Relaxed structures: amorphous Si63Al37 oxynitride with 63% N

A learned potential made each cell by melting and quenching, and DFT then relaxed it at 0 K.

A cell of the glass, with its volume free (Al15N37O21Si27), relaxed in r2SCAN+rVV10:
100
Lattice="10.4049 0 0 0 10.4049 0 0 0 10.4049" pbc="T T T"
N 6.805 7.23 0.179
Al 3.127 9.364 0.339
O 2.831 7.567 0.406
N 1.367 10.227 0.534
N 9.616 1.587 0.644
Al 1.289 3.836 0.744
Al 9.93 10.212 0.917
N 2.49 2.341 1.111
N 4.976 3.251 1.232
O 0.863 6.419 1.249
N 9.972 4.144 1.319
Si 6.556 3.856 1.405
O 8.652 6.357 1.388
Si 7.679 7.799 1.543
N 8.623 9.172 1.572
Si 2.517 6.544 1.735
Si 2.08 0.772 1.809
O 2.481 4.691 1.833
Si 9.354 2.704 1.904
O 4.197 6.37 1.941
Si 10.094 5.636 2.014
N 3.476 10.08 1.96
N 7.644 2.803 2.198
Si 3.586 3.306 2.308
O 6.487 5.167 2.4
N 6.21 0.289 2.853
O 6.877 7.885 2.945
O 1.259 0.168 3.112
Si 5.104 5.689 3.06
N 2.057 7.512 3.1
Si 4.555 0.285 3.163
O 10.28 2.369 3.178
Al 7.786 9.663 3.239
Si 7.036 1.697 3.353
N 3.849 1.884 3.383
Al 2.466 9.236 3.449
N 10.207 5.732 3.717
N 4.166 4.299 3.82
O 8.367 0.865 3.929
Si 1.141 6.681 4.245
N 3.935 9.733 4.445
N 5.202 6.502 4.519
O 8.569 8.586 4.498
Si 4.587 2.739 4.643
N 6.249 2.468 4.667
Al 6.867 7.37 4.728
Al 10.114 1.594 4.758
Al 9.164 4.854 4.978
Si 3.964 5.527 5.186
N 2.312 5.915 5.293
N 0.688 7.811 5.519
O 10.146 0.007 5.612
N 8.974 3.061 5.567
N 7.811 5.957 5.646
Si 9.756 8.888 5.611
O 1.071 2.136 5.784
N 6.155 8.658 5.905
Si 4.515 9.147 5.881
Al 7.36 2.2 6.045
O 4.03 2.497 6.151
Si 2.041 7.188 6.42
O 3.392 8.09 6.445
N 4.627 4.975 6.661
Al 6.437 5.229 6.704
O 7.4 0.592 6.775
Si 7.268 9.392 6.905
N 8.803 8.448 7.034
O 4.477 10.291 7.129
Si 9.123 3.558 7.223
Si 1.226 2.295 7.348
N 9.968 5.067 7.252
Al 8.709 6.521 7.266
Si 3.906 3.601 7.386
N 7.326 3.647 7.454
N 2.192 3.725 7.572
N 1.785 6.575 7.959
Si 1.166 5.011 8.121
O 6.864 6.418 8.058
N 9.952 2.411 8.186
Si 3.409 0.109 8.314
N 1.96 1.073 8.285
N 6.923 9.132 8.671
N 4.87 3.093 8.77
O 4.615 7.534 8.871
Al 8.823 8.678 8.885
N 2.447 9.184 8.866
Si 6.618 3.236 8.98
Al 2.907 7.415 9.046
Si 6.16 7.585 9.048
Al 6.152 0.341 9.199
O 9 6.838 9.212
Si 1.141 10.276 9.229
N 9.797 10.168 9.253
Si 9.11 1.5 9.431
N 7.345 1.691 9.379
N 4.381 0.423 9.749
O 1.16 4.659 9.67
N 7.206 4.397 10.22
Si 7.935 5.96 10.249
Al 4.122 2.269 10.315

A cell of the glass, with its volume free (Al16N36O22Si26), relaxed in r2SCAN+rVV10:
100
Lattice="10.3449 0 0 0 10.3449 0 0 0 10.3449" pbc="T T T"
N 3.603 7.427 0.053
O 8.866 0.308 0.354
Al 2.461 0.375 0.505
N 3.837 1.675 0.605
N 0.682 6.305 0.755
Si 9.666 7.249 0.759
N 8.084 6.602 0.948
O 5.566 5.737 0.954
Si 0.473 2.375 1.1
Al 3.225 3.329 1.211
Si 7.82 3.107 1.256
O 2.151 9.123 1.287
N 6.921 1.635 1.366
N 1.111 0.905 1.619
Si 3.185 7.922 1.676
O 9.937 8.571 1.745
O 9.387 2.798 1.788
Al 8.029 0.222 1.914
Al 5.195 1.672 1.931
N 1.531 3.552 1.997
Si 6.876 5.878 1.953
Al 1.041 5.463 2.25
N 7.374 4.305 2.358
O 7.284 9.033 2.409
Si 0.619 9.84 2.366
O 4.468 8.372 2.474
O 4.387 3.249 2.637
O 2.256 6.871 2.75
N 9.456 0.032 3.222
O 5.444 0.69 3.332
Al 8.798 8.577 3.422
N 6.33 6.537 3.489
Al 5.927 8.449 3.501
Al 8.57 3.98 3.655
N 10.342 4.702 3.746
O 1.496 9.245 3.654
Si 1.174 3.399 3.771
N 10.094 7.315 4.068
Si 1.462 7.691 4.138
O 8.464 2.393 4.2
Si 3.98 3.362 4.264
O 2.533 4.139 4.361
Si 9.519 1.213 4.466
N 0.776 1.95 4.585
Si 4.79 0.619 4.791
N 3.484 1.768 4.763
O 7.666 8.706 4.793
Si 6.291 5.575 4.904
Si 9.756 5.913 4.939
O 4.74 9.306 4.933
N 5.252 4.046 5.208
N 8.099 5.166 5.195
N 2.413 7.256 5.448
Si 2.054 1.353 5.681
N 8.917 0.61 5.928
O 5.595 1.269 6.031
Al 3.427 8.681 6.001
O 5.875 6.522 6.177
Si 8.21 9.377 6.2
O 0.138 5.784 6.344
N 2.303 10.084 6.28
Si 5.548 2.825 6.58
N 7.181 3.047 6.814
Si 8.192 4.434 6.809
Al 1.773 6.211 6.822
O 9.249 8.34 6.861
Si 8.463 1.875 7.044
O 6.808 9.544 6.967
N 1.716 1.895 7.277
N 9.476 3.327 7.356
Si 5.45 6.908 7.701
N 4.353 8.339 7.668
N 2.18 4.688 7.83
Si 1.802 0.289 7.851
N 4.514 2.817 8.008
Al 0.882 3.271 8.124
N 8.079 5.397 8.2
Al 0.023 8.319 8.186
Si 5.989 9.273 8.319
N 8.437 1.017 8.439
N 1.694 7.385 8.38
Si 3.698 4.262 8.46
N 4.768 5.622 8.531
N 0.454 9.99 8.643
N 6.464 7.715 8.801
Si 3.093 8.327 8.945
Si 8.911 4.114 8.993
N 2.988 10.145 9.099
Al 4.365 1.259 9.155
N 5.849 0.266 9.291
O 0.085 4.621 9.302
Si 9.8 0.759 9.379
Al 7.841 6.777 9.393
Al 1.49 5.716 9.539
O 9.386 7.713 9.522
Al 7.302 1.312 9.806
N 0.478 2.16 9.753
N 7.861 3.245 9.951
N 3.259 4.615 10.231
Si 4.433 5.931 10.195

A cell of the glass, with its volume free (Al15N35O20Si25), relaxed in r2SCAN+rVV10:
95
Lattice="10.1567 0 0 0 10.1567 0 0 0 10.1567" pbc="T T T"
Si 2.005 3.924 0.051
Al 3.015 8.501 0.143
Si 7.997 8.715 0.075
N 4.225 7.073 0.234
Al 0.128 6.589 0.478
N 7.257 10.153 0.572
N 0.464 0.339 0.811
O 1.424 5.326 0.769
Si 7.628 4.716 0.86
Si 5.801 7.031 0.911
O 3.551 9.921 1.034
N 9.117 8.114 1.243
N 6.046 5.336 1.259
N 1.612 7.89 1.283
N 1.783 2.96 1.362
Al 8.178 1.475 1.488
O 7.741 3.244 1.605
Si 0.342 9.012 1.658
Si 4.79 4.296 1.771
N 8.849 5.525 1.861
Si 1.075 1.586 1.969
O 6.447 7.788 2.334
Al 1.839 4.607 2.428
Si 3.477 0.017 2.614
N 9.677 1.996 2.566
Al 8.242 7.152 2.595
N 3.573 4.832 2.825
Al 9.086 3.853 2.879
Si 1.943 7.834 3.02
O 4.985 0.484 3.133
N 5.437 3.231 3.068
N 2.131 0.928 3.152
N 7.46 0.831 3.287
N 0.566 8.793 3.367
N 3.39 8.623 3.469
Si 5.983 1.713 3.627
O 0.599 4.214 3.63
O 1.505 6.36 3.576
Al 6.63 9.165 3.67
Si 8.897 1.59 4.072
Si 4.208 3.979 4.179
N 8.255 8.229 4.217
N 8.445 3.167 4.517
Si 0.615 5.485 4.735
Si 9.774 9.109 4.744
O 3.561 2.628 4.782
N 9.9 0.615 5.034
Al 1.662 1.015 4.991
N 9.062 5.711 5.012
Si 3.984 8.833 5.091
N 5.686 8.884 5.21
O 6.049 1.603 5.282
N 4.43 5.027 5.524
Si 8.532 7.214 5.633
Si 8.44 4.193 5.846
N 3.192 0.121 6.01
N 1.486 5.364 6.089
N 3.24 7.792 6.198
N 9.935 8.165 6.177
O 1.724 2.291 6.328
O 7.004 4.864 6.277
Al 3.649 1.955 6.393
Al 3.108 6.032 6.391
Si 6.501 1.919 6.782
Si 5.475 4.638 6.771
O 7.897 2.651 7.022
Al 6.228 8.779 6.966
N 5.176 2.928 7.241
O 9.478 4.303 7.151
N 7.703 7.468 7.17
Si 3.289 9.008 7.393
O 6.715 0.541 7.737
Al 0.813 5.278 7.775
Si 1.57 2.249 7.941
Si 9.473 7.952 7.851
O 4.828 9.011 7.969
O 0.668 0.97 8.244
N 5.385 5.62 8.153
O 2.793 5.801 8.243
O 3.151 1.916 8.315
Al 8.751 3.368 8.519
Al 7.134 6.175 8.531
N 10.151 6.68 8.747
O 2.373 8.924 8.709
N 1.123 3.649 8.782
N 9.056 9.232 8.916
Al 4.54 2.795 9.021
Si 4.093 5.789 9.248
Si 9.83 0.52 9.418
Si 7.035 1.01 9.395
N 7.901 4.7 9.37
N 8.622 1.783 9.543
O 5.857 2.032 9.782
N 6.958 7.447 9.881
N 3.837 4.167 10.143

A cell of the glass, with its volume free (Al16N36O22Si26), relaxed in r2SCAN+rVV10:
100
Lattice="10.4765 0 0 0 10.4765 0 0 0 10.4765" pbc="T T T"
O 9.963 1.601 0.108
O 10.081 4.862 0.116
N 7.48 0.841 0.246
N 7.965 6.296 0.422
Si 6.91 7.61 0.735
Al 9.081 0.026 0.76
Al 4.781 3.766 0.815
Si 3.858 0.966 1.114
N 2.253 1.727 1.133
Si 9.478 6.031 1.108
N 2.442 6.89 1.132
O 7.566 3.653 1.247
N 5.106 2.104 1.39
Al 1.296 8.353 1.379
O 7.819 8.789 1.447
Al 6.935 1.992 1.629
O 10.249 7.412 1.594
O 5.758 7.065 1.764
O 4.036 10.168 2.077
O 4.936 4.52 2.37
N 1.875 4.21 2.498
Si 2.538 5.903 2.481
N 9.341 10.452 2.564
Si 2.137 2.502 2.719
N 9.476 5.257 2.746
N 1.493 9.523 2.754
Al 7.79 4.368 2.887
Si 5.36 6.054 2.961
Si 8.178 9.28 2.961
Si 0.555 4.792 3.43
Si 0.302 0.049 3.493
O 3.508 2.241 3.546
N 7.053 2.626 3.455
N 3.82 6.469 3.529
Al 3.203 9.595 3.522
O 6.775 9.897 3.509
Al 5.067 3.071 3.552
N 1.263 6.378 3.598
Al 10.005 7.07 3.629
N 0.877 1.756 3.661
N 6.744 5.604 3.841
O 8.61 8.028 3.835
Al 2.633 6.734 4.891
N 4.448 9.754 4.932
Si 7.637 2.217 5.025
N 0.345 4.196 4.982
Si 6.118 9.99 4.978
Si 0.231 2.542 5.066
N 10.422 9.93 5.09
N 5.094 3.913 5.205
N 9.221 1.857 5.371
Si 6.455 4.959 5.399
N 2.265 8.502 5.357
O 10.373 7.158 5.582
N 6.676 1 5.736
O 7.623 3.749 5.803
Si 0.647 8.636 5.892
Si 3.674 8.922 6.209
Al 0.532 5.533 6.312
N 6.866 9.04 6.252
N 2.325 5.813 6.442
Al 9.919 0.562 6.455
O 4.405 7.439 6.459
O 0.916 1.859 6.573
Al 4.385 3.376 6.733
N 7.115 5.963 6.654
Si 7.442 7.58 6.944
Si 7.096 0.081 7.149
Si 3.685 6.215 7.332
Al 8.27 4.513 7.391
N 3.54 2.02 7.615
N 0.475 9.165 7.578
N 4.607 4.817 7.724
N 10.001 4.944 7.663
N 3.303 9.694 7.714
N 8.691 0.329 7.905
Si 1.847 2.095 7.963
N 8.467 7.899 8.15
N 5.9 0.366 8.275
Si 4.228 0.58 8.308
Si 9.408 9.176 8.501
Si 1.804 9.629 8.584
N 7.901 3.46 8.841
N 3.786 6.737 9.023
N 1.593 0.764 9.052
N 1.164 3.193 9.125
Si 0.358 4.751 9.103
O 1.259 6.117 9.22
Si 4.42 5.169 9.334
Al 8.421 1.817 9.36
Si 2.416 6.966 9.948
O 1.884 8.612 9.934
O 4.249 0.376 10.044
O 9.807 9.444 10.045
Al 6.116 10.243 10.002
O 6.172 8.514 10.099
Al 7.54 4.594 10.216
O 5.774 4.854 10.215
Si 1.103 1.866 10.295
O 3.455 4.296 10.315

A cell of the glass, with its volume free (Al16N36O22Si26), relaxed in r2SCAN+rVV10:
100
Lattice="10.3378 0 0 0 10.3378 0 0 0 10.3378" pbc="T T T"
Al 0.719 4.76 0.238
N 7.187 6.487 0.342
Al 6.549 1.343 0.4
O 0.055 3.13 0.386
O 9.687 5.749 0.353
N 3.7 3.854 0.622
N 2.839 6.728 0.558
O 4.674 1.362 1.031
N 8.785 9.293 1.064
Si 8.335 5.557 1.198
Si 3.884 7.969 1.179
Si 0.106 8.859 1.243
O 7.889 3.979 1.293
Al 6.958 8.175 1.351
O 5.307 7.608 1.637
O 0.781 10.182 1.94
N 1.572 4.688 1.995
Al 0.409 3.169 2.149
Si 2.929 3.48 2.116
N 6.971 1.551 2.177
N 1.898 2.163 2.234
Al 1.938 6.522 2.336
N 0.394 7.565 2.282
O 2.894 8.308 2.46
Si 7.71 3.034 2.624
Al 8.027 0.124 2.696
Al 5.095 1.441 2.776
N 8.559 5.963 2.901
Si 1.571 0.764 3.016
N 7.077 9.006 2.982
N 9.333 2.607 3.105
O 4.2 3.065 3.149
O 3.072 0.19 3.504
Si 9.804 7.004 3.589
N 6.784 3.869 3.805
N 3.331 6.094 3.894
Si 3.256 8.977 3.95
Si 7.484 5.364 4.142
O 4.734 8.467 4.21
O 0.658 6.055 4.276
Si 7.358 8.247 4.408
N 0.667 0.808 4.491
N 6.437 6.677 4.46
O 8.247 0.829 4.626
N 5.472 1.248 4.554
Si 9.626 1.804 4.574
Si 4.755 6.845 4.564
Al 5.296 3.126 4.694
O 1.884 3.746 4.739
Si 2.035 5.33 4.702
N 9.046 7.991 4.769
N 2.397 8.624 5.368
Si 6.73 0.715 5.545
O 8.308 5.164 5.537
O 9.54 2.797 5.841
N 7.003 9.296 5.839
Al 1.545 10.225 5.851
Al 2.697 2.955 6.082
N 4.384 3.774 6.158
O 2.142 5.869 6.324
N 4.579 6.952 6.37
Si 2.898 7.462 6.515
N 2.778 1.074 6.618
Al 8.85 8.762 6.57
O 0.335 9.397 6.931
N 6.483 1.614 6.985
Si 8.325 5.738 7.041
Al 6.007 8.197 6.955
O 7.92 7.298 7.128
Si 10.119 3.524 7.168
Al 4.985 5.118 7.216
Al 4.615 1.159 7.39
N 1.379 3.125 7.43
N 9.997 5.292 7.432
O 4.986 9.672 7.768
N 6.95 5.039 7.915
Si 1.269 5.826 7.851
N 2.112 7.434 8.031
Al 7.052 2.947 8.149
Si 2.052 1.7 8.151
O 8.959 2.969 8.272
N 8.821 9.399 8.46
Si 0.155 9.664 8.602
O 5.95 7.69 8.709
N 0.708 0.911 8.876
N 3.591 1.85 8.859
N 4.69 5.491 9.021
N 1.851 5.058 9.208
Si 6.298 6.063 9.304
Si 5.218 9.113 9.3
Al 9.751 2.017 9.576
N 6.053 2.673 9.63
Si 2.298 7.971 9.638
Si 8.145 9.836 9.901
Si 3.36 5.24 10.004
N 0.798 8.677 9.957
O 8.312 1.158 10.086
Si 4.451 2.528 10.135
N 3.728 8.907 10.072
N 6.455 9.737 10.284
